Relaxed surfaces of SMg2Al2C2 (R-3m)

Miller indices refer to the conventional cell with roughly a = 3.4 Å, c = 26.6 Å. A slab's termination, or an adsorbate's site, needn't be the most stable one. Unless it was free, the lattice is the bulk crystal's, which may come from another functional.

A (01-15) slab (8 Al, 8 C, 8 Mg and 4 S atoms), relaxed in r2SCAN+rVV10:
28
Lattice="3.4361 0 0 1.718 10.1328 0 0 0 23.803" pbc="T T F"
Al 3.436 3.19 7.432
S 3.436 8.718 7.707
C 1.718 2.282 7.84
Mg 3.436 0.396 7.926
Mg 1.718 6.765 8.071
C 3.436 4.994 8.338
Al 1.718 4.194 8.977
Al 1.718 1.709 9.798
Mg 3.436 9.065 10.308
C 3.436 0.785 10.353
S 1.718 7.25 10.552
Mg 3.436 5.401 10.773
C 1.718 3.542 10.905
Al 3.436 2.69 11.53
Al 3.436 0.16 12.273
C 3.436 9.441 12.899
Mg 1.718 7.582 13.031
S 3.436 5.734 13.251
C 3.436 2.065 13.45
Mg 1.718 3.919 13.495
Al 1.718 1.142 14.005
Al 3.436 8.789 14.826
C 1.718 7.989 15.465
Mg 3.436 6.218 15.733
Mg 3.436 2.454 15.877
C 1.718 0.568 15.963
S 1.718 4.266 16.096
Al 1.718 9.793 16.371

A (01-18) slab (20 Al, 20 C, 20 Mg and 10 S atoms), relaxed in r2SCAN+rVV10:
70
Lattice="6.8722 0 0 0 11.8762 0 0 0 25.3899" pbc="T T F"
S 0.009 0.481 6.718
Mg 1.561 2.096 7.506
Mg 5.315 2.082 7.521
Al 1.725 4.774 7.621
Al 5.144 4.765 7.627
C 3.431 3.682 7.769
C 0.002 3.806 7.89
C 1.731 6.263 8.927
C 5.139 6.256 8.93
Mg 3.434 8.019 9.026
Mg 6.866 8.037 9.02
S 1.742 9.939 9.104
S 5.124 9.94 9.118
Mg 6.869 11.696 9.1
Al 0.001 5.321 9.373
Al 3.432 5.336 9.397
Al 3.43 2.697 9.599
Al 0.008 2.706 9.677
Mg 3.427 11.675 9.738
C 5.144 1.692 9.919
C 1.73 1.693 9.96
C 0.003 4.254 11.106
C 3.434 4.27 11.086
Mg 1.722 6.115 11.382
Mg 5.146 6.117 11.382
Al 5.138 3.307 11.512
S 6.87 7.932 11.54
Al 1.735 3.305 11.551
S 3.434 7.957 11.558
Al 1.674 0.687 11.74
Al 5.202 0.694 11.696
Mg 1.683 9.776 11.657
Mg 5.182 9.783 11.693
C 3.438 11.567 12.112
C 6.869 11.553 12.188
C 5.157 2.258 13.202
C 1.716 2.244 13.278
Al 3.48 1.248 13.65
Al 6.825 1.241 13.694
Mg 3.471 4.035 13.733
Mg 6.844 4.028 13.697
S 1.72 5.854 13.832
Al 3.419 10.507 13.839
S 5.156 5.879 13.85
Al 0.016 10.504 13.877
Mg 0.008 7.694 14.008
Mg 3.432 7.696 14.008
C 1.72 9.541 14.304
C 5.151 9.557 14.284
C 3.424 0.241 15.43
C 0.011 0.243 15.471
Mg 1.728 2.136 15.652
Al 5.146 11.105 15.713
Al 1.724 11.114 15.791
Al 1.722 8.476 15.993
Al 5.153 8.49 16.017
Mg 5.158 2.116 16.29
S 0.03 3.871 16.272
S 3.412 3.872 16.286
Mg 1.72 5.792 16.363
Mg 5.161 5.774 16.37
C 3.423 7.548 16.463
C 0.016 7.555 16.459
C 5.153 10.005 17.5
C 1.723 10.129 17.621
Al 0.01 9.046 17.763
Al 3.429 9.037 17.768
Mg 3.593 11.715 17.884
Mg 6.711 11.729 17.869
S 5.145 1.453 18.672

A (0001) slab (8 Al, 8 C, 8 Mg and 4 S atoms), relaxed in r2SCAN+rVV10:
28
Lattice="3.4361 0 0 0 5.9515 0 0 0 31.9921" pbc="T T F"
S 0 5.637 7.162
Mg 1.718 0.598 8.493
Mg 0 4.016 8.86
C 0 2.009 10.232
C 1.718 4.926 10.307
Al 0 0.034 10.711
Al 1.718 2.925 10.715
Al 0 1.993 12.449
Al 1.718 4.945 12.412
C 0 0.009 12.872
C 1.718 2.963 12.904
Mg 1.718 0.99 14.441
Mg 0 3.969 14.455
S 0 1.981 16.005
S 1.718 4.962 15.987
Mg 1.718 2.974 17.537
Mg 0 0.002 17.551
C 1.718 0.983 19.12
C 0 3.98 19.088
Al 1.718 4.95 19.543
Al 0 1.998 19.58
Al 1.718 0.958 21.282
Al 0 4.018 21.277
C 0 2.017 21.685
C 1.718 4.934 21.76
Mg 1.718 2.928 23.133
Mg 0 0.394 23.499
S 1.718 1.306 24.83

A (01-12) slab (16 Al, 16 C, 16 Mg and 8 S atoms), relaxed in r2SCAN+rVV10:
56
Lattice="6.8722 0 0 0 9.056 0 0 0 25.9338" pbc="T T F"
S 0 8.53 6.622
Mg 1.512 6.987 7.739
Mg 5.36 6.987 7.739
Al 3.436 3.583 8.097
Al 0 3.566 8.194
C 3.436 5.577 8.466
C 0 5.505 8.585
Mg 0 0.828 8.682
C 1.737 2.823 8.798
C 5.135 2.823 8.798
Al 1.739 4.939 9.391
Al 5.133 4.939 9.391
Mg 3.436 1.173 9.49
S 1.724 8.443 9.878
S 5.149 8.443 9.878
Mg 0 6.669 10.704
Mg 3.436 6.739 10.666
Al 1.655 2.79 10.848
Al 5.217 2.79 10.848
C 1.713 4.946 11.386
C 5.159 4.946 11.386
C 3.436 2.142 11.644
C 0 2.193 11.782
Al 0 4.281 12.245
Al 3.436 4.256 12.15
Mg 1.67 0.44 12.295
Mg 5.202 0.44 12.295
S 0 7.731 12.974
S 3.436 7.774 12.96
Mg 1.766 6.008 13.639
Mg 5.107 6.008 13.639
Al 3.436 2.168 13.689
Al 0 2.193 13.783
C 3.436 4.256 14.152
C 0 4.307 14.29
C 1.723 1.503 14.548
C 5.149 1.503 14.548
Al 1.781 3.659 15.086
Al 5.091 3.659 15.086
Mg 3.436 8.835 15.23
Mg 0 8.766 15.268
S 1.713 7.061 16.055
S 5.16 7.061 16.055
Mg 0 5.276 16.444
Al 1.697 1.51 16.543
Al 5.175 1.51 16.543
C 1.699 3.625 17.136
C 5.173 3.625 17.136
C 3.436 0.944 17.349
Mg 3.436 5.62 17.252
C 0 0.871 17.468
Al 3.436 2.882 17.74
Al 0 2.865 17.836
Mg 1.924 8.518 18.195
Mg 4.948 8.518 18.195
S 3.436 6.974 19.312
